Relaxed structures: P42/mnm FeF2(001) on Fm-3m Li3Sb(100)

1 cell of FeF2(001) on 1 of Li3Sb(100), with [010] along [011]; the film is strained by −0.1% and −0.1% in the plane and +0.1% along its normal. The learned potential PET-MAD placed the film on the substrate, for up to three pairs of terminations. DFT then relaxed up to 6 Å on each side of the interface, with the rest of the substrate held and the rest of the film rigid, and the same atoms of each slab alone.

The interface (28 F, 14 Fe, 21 Li and 7 Sb atoms), relaxed in r2SCAN+rVV10:
70
Lattice="4.6144 0 0 0 4.6144 0 0 0 57.6" pbc="T T F"
Li 0.005 2.277 6.501
Sb 2.309 2.324 7.882
Li 0.004 4.6 8.189
Li 2.311 0.008 9.537
Li 0.002 2.304 9.576
Sb 4.612 0 11.181
Li 2.309 2.307 11.158
Li 2.307 0 12.766
Li 0 2.307 12.766
Li 0 0 14.398
Sb 2.307 2.307 14.398
Li 2.307 0 16.029
Li 0 2.307 16.029
Sb 0 0 17.66
Li 2.307 2.307 17.66
Li 2.307 0 19.292
Li 0 2.307 19.292
Li 0 0 20.923
Sb 2.307 2.307 20.923
Li 2.307 0 22.555
Li 0 2.307 22.555
Sb 4.602 0.003 24.126
Li 2.324 2.306 24.063
Li 0.014 2.31 25.775
Li 2.258 4.612 25.771
Sb 2.329 2.313 27.3
Li 3.46 0.004 28.411
Li 0.031 2.236 28.76
Fe 2.256 2.365 29.894
F 3.787 1.023 29.953
F 0.623 3.498 29.972
F 1.435 1.304 31.564
F 3.041 3.324 31.589
Fe 4.573 4.6 31.596
F 3.692 0.961 33.243
Fe 2.24 2.293 33.241
F 0.792 3.633 33.257
F 1.351 1.372 34.913
F 3.117 3.225 34.913
Fe 4.542 4.606 34.914
F 3.614 0.875 36.58
Fe 2.233 2.299 36.58
F 0.854 3.724 36.581
F 1.351 1.372 38.248
F 3.117 3.225 38.249
Fe 4.542 4.606 38.249
F 3.614 0.875 39.916
Fe 2.233 2.299 39.916
F 0.854 3.724 39.917
F 1.351 1.372 41.584
F 3.117 3.225 41.584
Fe 4.542 4.606 41.585
F 3.614 0.875 43.252
Fe 2.233 2.299 43.251
F 0.854 3.724 43.253
F 1.351 1.372 44.92
F 3.117 3.225 44.92
Fe 4.542 4.606 44.921
F 3.614 0.875 46.587
Fe 2.233 2.299 46.587
F 0.854 3.724 46.588
Fe 4.54 4.606 48.118
F 1.317 1.409 48.189
F 3.152 3.186 48.189
F 3.595 0.915 49.68
F 0.873 3.681 49.681
Fe 2.233 2.297 49.876
Fe 4.543 4.605 51.156
F 1.223 1.304 51.374
F 3.246 3.296 51.371

The strained slab of P42/mnm FeF2(001) alone (28 F and 14 Fe atoms), relaxed in r2SCAN+rVV10:
42
Lattice="4.6144 0 0 0 4.6144 0 0 0 34.56" pbc="T T F"
F 3.524 1.008 6.476
F 0.896 3.618 6.477
Fe 2.21 2.313 6.628
Fe 4.517 0.006 8.061
F 1.285 1.37 8.196
F 3.134 3.257 8.197
F 3.615 0.934 9.777
Fe 2.209 2.313 9.819
F 0.803 3.693 9.777
Fe 4.516 0.006 11.443
F 1.325 1.387 11.442
F 3.091 3.24 11.442
F 3.588 0.89 13.11
Fe 2.208 2.313 13.11
F 0.829 3.739 13.111
Fe 4.516 0.006 14.779
F 1.325 1.387 14.778
F 3.091 3.24 14.778
F 3.588 0.89 16.445
Fe 2.208 2.313 16.445
F 0.829 3.739 16.447
Fe 4.516 0.006 18.114
F 1.325 1.387 18.113
F 3.091 3.24 18.114
F 3.588 0.89 19.781
Fe 2.208 2.313 19.781
F 0.829 3.739 19.782
F 1.325 1.387 21.449
F 3.091 3.24 21.449
Fe 4.516 0.006 21.45
F 3.588 0.89 23.117
Fe 2.208 2.313 23.116
F 0.829 3.739 23.118
Fe 4.514 0.006 24.648
F 1.292 1.424 24.718
F 3.126 3.201 24.718
F 3.569 0.93 26.209
F 0.847 3.696 26.21
Fe 2.207 2.312 26.405
Fe 4.517 0.006 27.686
F 1.197 1.319 27.903
F 3.22 3.311 27.9
